Relaxed structures: Fm-3m SrTe(100) on I-43d Bi4Ge3O12(100)

5 cells of SrTe(100) on 1 of Bi4Ge3O12(100), with [031] along [001]; the film is strained by −0.9% and −0.9% in the plane and +0.5% along its normal. The learned potential PET-MAD placed the film on the substrate, for up to three pairs of terminations. DFT then relaxed up to 6 Å on each side of the interface, with the rest of the substrate held and the rest of the film rigid, and the same atoms of each slab alone.

The interface (28 Bi, 21 Ge, 84 O, 30 Sr and 30 Te atoms), relaxed in r2SCAN+rVV10:
193
Lattice="10.468 0 0 0 10.468 0 0 0 51.84" pbc="T T F"
O 9.669 2.538 6.612
Ge 9.348 2.388 8.203
O 3.256 8.94 8.759
O 8.295 1.269 8.998
O 1.528 1.192 9.198
Bi 9.123 9.409 9.238
Bi 6.042 0.765 9.254
O 10.043 3.359 9.504
O 5.936 2.961 9.58
Ge 2.521 10.261 9.633
O 7.115 9.294 9.672
O 9.264 7.376 9.889
O 4.109 5.184 9.968
Bi 1.587 3.169 10.175
O 1.283 5.752 10.231
Bi 3.125 7.117 10.244
O 3.936 0.549 10.451
O 1.407 9.272 10.597
Ge 5.176 4.006 10.714
Ge 10.341 6.527 10.935
O 9.271 10.016 11.28
O 6.51 0.928 11.369
O 6.502 4.785 11.636
Bi 8.541 3.481 11.735
Bi 7.015 6.954 11.746
O 9.123 5.561 11.775
O 4.261 3.139 11.995
Ge 7.817 0.037 12.147
O 0.398 3.256 12.088
O 4.772 7.237 12.088
O 0.577 7.413 12.304
Bi 4.319 0.967 12.539
O 2.165 1.359 12.614
Bi 0.817 9.573 12.626
O 2.978 9.214 12.869
O 7.204 9.113 13.026
O 8.497 1.341 13.117
Ge 1.306 2.617 13.475
Ge 3.906 7.881 13.487
O 8.594 3.926 13.874
O 7.108 6.542 13.874
O 2.214 3.925 14.214
O 3.02 6.543 14.214
Bi 4.357 4.357 14.349
Bi 0.877 6.111 14.349
O 0.403 1.874 14.78
O 4.491 2.214 14.78
Ge 7.851 5.234 14.78
O 0.743 8.254 14.78
O 4.831 8.594 14.78
Bi 8.728 1.74 15.211
Bi 6.974 8.728 15.211
O 6.542 0.403 15.346
O 9.16 10.065 15.346
O 6.543 4.491 15.686
O 9.159 5.976 15.686
Ge 5.234 1.308 16.088
Ge 0 9.159 16.088
O 3.925 4.491 16.491
O 1.309 5.976 16.491
O 3.926 0.403 16.831
O 1.308 10.065 16.831
Bi 1.74 1.74 16.966
Bi 3.494 8.728 16.966
O 10.065 1.874 17.397
O 5.976 2.214 17.397
Ge 2.617 5.234 17.397
O 9.725 8.254 17.397
O 5.637 8.594 17.397
Bi 6.111 4.357 17.828
Bi 9.591 6.111 17.828
O 8.254 3.925 17.963
O 7.448 6.543 17.963
O 1.874 3.926 18.303
O 3.36 6.542 18.303
Ge 9.159 2.617 18.705
Ge 6.543 7.851 18.705
O 1.874 1.308 19.108
O 3.36 9.16 19.108
O 8.254 1.309 19.448
O 7.448 9.159 19.448
Bi 6.111 0.877 19.583
Bi 9.591 9.591 19.583
Ge 2.617 0 20.014
O 5.976 3.02 20.014
O 10.065 3.36 20.014
O 5.637 7.108 20.014
O 9.725 7.448 20.014
Bi 1.74 3.494 20.445
Bi 3.494 6.974 20.445
O 3.926 4.831 20.58
O 1.308 5.637 20.58
O 1.28 9.732 20.862
O 3.842 0.802 20.975
Ge 5.233 3.908 21.307
Ge 10.463 6.533 21.342
O 6.473 0.669 21.67
O 9.18 9.719 21.723
O 9.116 5.601 21.958
Bi 8.735 3.433 22.232
O 6.418 4.864 22.168
Bi 7.132 6.981 22.234
O 4.498 3.013 22.634
Ge 7.808 10.427 22.569
O 0.675 7.409 22.697
O 0.387 3.311 22.763
O 3.117 9.118 22.892
O 4.961 6.997 23.016
Bi 0.869 9.547 23.021
Bi 4.277 0.849 23.068
O 8.455 1.347 23.4
O 2.221 1.344 23.527
O 7.05 9.147 23.458
Ge 3.939 8.066 24.032
Ge 1.393 2.79 24.14
O 7.607 6.575 24.238
O 8.154 3.731 24.284
Bi 4.563 4.955 24.264
O 2.442 4.159 24.539
O 3.209 6.673 24.862
O 9.911 10.335 25.025
Ge 7.843 5.16 25.261
Bi 0.983 6.098 25.309
O 4.537 9.113 25.271
Bi 8.753 1.67 25.545
O 0.51 2.5 25.611
O 1.234 8.367 25.614
Bi 6.908 8.628 25.707
O 6.184 4.947 25.936
O 9.261 5.38 26.234
O 7.291 0.145 26.287
Ge 10.269 9.195 26.294
O 8.985 8.045 26.446
Sr 3.173 8.939 27.325
Sr 0.997 2.736 28.022
Te 1.979 5.857 28.085
Te 4.015 1.561 28.204
Sr 5.297 4.556 28.253
Sr 9.109 6.551 28.393
Te 8.275 3.357 28.644
Te 5.994 7.75 28.62
Te 0.146 10.099 28.612
Sr 7.024 0.408 28.654
Sr 3.952 1.403 31.686
Te 0.864 2.494 31.698
Te 5.017 4.557 31.712
Sr 1.9 5.639 31.827
Te 9.229 6.674 31.778
Te 2.925 8.743 31.785
Te 7.139 0.353 31.905
Sr 8.187 3.507 31.863
Sr 6.036 7.699 31.883
Sr 10.306 9.796 31.931
Sr 7.13 0.377 35.153
Te 3.989 1.424 35.153
Sr 0.849 2.47 35.153
Te 8.176 3.517 35.153
Sr 5.036 4.564 35.153
Te 1.895 5.611 35.153
Sr 9.223 6.658 35.153
Te 6.083 7.705 35.153
Sr 2.942 8.751 35.153
Te 10.27 9.798 35.153
Te 7.13 0.377 38.509
Sr 3.989 1.424 38.509
Te 0.849 2.47 38.509
Sr 8.176 3.517 38.509
Te 5.036 4.564 38.509
Sr 1.895 5.611 38.509
Te 9.223 6.658 38.509
Sr 6.083 7.705 38.509
Te 2.942 8.751 38.509
Sr 10.27 9.798 38.509
Te 3.995 1.425 41.822
Te 8.182 3.519 41.822
Te 1.901 5.612 41.822
Te 6.088 7.706 41.822
Te 10.275 9.8 41.822
Sr 7.137 0.378 41.866
Sr 0.856 2.472 41.866
Sr 5.043 4.565 41.866
Sr 9.23 6.659 41.866
Sr 2.95 8.753 41.866
Sr 3.997 1.423 45.085
Sr 8.184 3.517 45.085
Sr 1.903 5.611 45.085
Sr 6.09 7.704 45.085
Sr 10.277 9.798 45.085
Te 7.136 0.377 45.217
Te 0.856 2.471 45.217
Te 5.043 4.564 45.217
Te 9.23 6.658 45.217
Te 2.949 8.752 45.217

The strained slab of Fm-3m SrTe(100) alone (30 Sr and 30 Te atoms), relaxed in r2SCAN+rVV10:
60
Lattice="10.468 0 0 0 10.468 0 0 0 30.24" pbc="T T F"
Te 3.982 1.414 6.734
Te 8.17 3.508 6.734
Te 1.889 5.602 6.734
Te 6.076 7.695 6.734
Te 10.263 9.789 6.734
Sr 7.123 0.367 6.866
Sr 0.843 2.46 6.866
Sr 5.03 4.554 6.866
Sr 9.217 6.647 6.866
Sr 2.936 8.741 6.866
Te 7.12 0.368 10.129
Sr 3.98 1.414 10.085
Te 0.839 2.461 10.129
Sr 8.167 3.507 10.085
Te 5.026 4.555 10.129
Sr 1.886 5.601 10.085
Te 9.213 6.649 10.129
Sr 6.074 7.694 10.085
Te 2.932 8.742 10.129
Sr 10.261 9.788 10.085
Sr 7.117 0.368 13.441
Te 3.976 1.415 13.441
Sr 0.836 2.461 13.441
Te 8.163 3.508 13.441
Sr 5.023 4.555 13.441
Te 1.883 5.602 13.441
Sr 9.21 6.649 13.441
Te 6.07 7.695 13.441
Sr 2.929 8.742 13.441
Te 10.257 9.789 13.441
Te 7.117 0.368 16.798
Sr 3.976 1.415 16.798
Te 0.836 2.461 16.798
Sr 8.163 3.508 16.798
Te 5.023 4.555 16.798
Sr 1.883 5.602 16.798
Te 9.21 6.649 16.798
Sr 6.07 7.695 16.798
Te 2.929 8.742 16.798
Sr 10.257 9.789 16.798
Te 3.982 1.416 20.11
Te 8.169 3.51 20.11
Te 1.888 5.603 20.11
Te 6.075 7.697 20.11
Te 10.262 9.79 20.11
Sr 7.124 0.369 20.155
Sr 0.843 2.463 20.155
Sr 5.03 4.556 20.155
Sr 9.217 6.65 20.155
Sr 2.937 8.743 20.155
Sr 3.984 1.414 23.374
Sr 8.171 3.508 23.374
Sr 1.89 5.601 23.374
Sr 6.077 7.695 23.374
Sr 10.264 9.789 23.374
Te 7.123 0.368 23.506
Te 0.843 2.462 23.506
Te 5.03 4.555 23.506
Te 9.217 6.649 23.506
Te 2.936 8.743 23.506
